Relaxed crystal structures

ZnSiSb2 (I-42d), relaxed in r2SCANh:
{"group": "I-42d", "cell": {"a": 6.062, "c": 11.894}, "sites": [["Zn", "4a", 0, 0, 0], ["Si", "4b", 0, 0, 0.5], ["Sb", "8d", 0.2558, 0.25, 0.125]]}

TiZnSb2 (I-42d), relaxed in r2SCANh:
{"group": "I-42d", "cell": {"a": 6.196, "c": 12.316}, "sites": [["Zn", "4a", 0, 0, 0], ["Ti", "4b", 0, 0, 0.5], ["Sb", "8d", 0.2488, 0.25, 0.125]]}

ZnGeSb2 (I-42d), relaxed in r2SCANh:
{"group": "I-42d", "cell": {"a": 6.117, "c": 12.1}, "sites": [["Zn", "4a", 0, 0, 0], ["Ge", "4b", 0, 0, 0.5], ["Sb", "8d", 0.2477, 0.25, 0.125]]}

ZnGeTe2 (I-42d), relaxed in r2SCANh:
{"group": "I-42d", "cell": {"a": 6.541, "c": 12.365}, "sites": [["Zn", "4a", 0, 0, 0], ["Ge", "4b", 0, 0, 0.5], ["Te", "8d", 0.2161, 0.25, 0.125]]}

ZnGeAs2 (I-42d), relaxed in r2SCANh:
{"group": "I-42d", "cell": {"a": 5.667, "c": 11.165}, "sites": [["Zn", "4a", 0, 0, 0], ["Ge", "4b", 0, 0, 0.5], ["As", "8d", 0.2525, 0.25, 0.125]]}

PtZn2Si (I-42d), relaxed in r2SCANh:
{"group": "I-42d", "cell": {"a": 7.596, "c": 4.69}, "sites": [["Si", "4a", 0, 0, 0], ["Pt", "4b", 0, 0, 0.5], ["Zn", "8d", 0.2868, 0.25, 0.125]]}

PtZn2Si (I41/amd), relaxed in r2SCANh:
{"group": "I4_1/amd", "origin": 2, "cell": {"a": 9.526, "c": 4.448}, "sites": [["Pt", "4a", 0, 0.75, 0.125], ["Zn", "8c", 0, 0, 0], ["Si", "4b", 0, 0.25, 0.375]]}
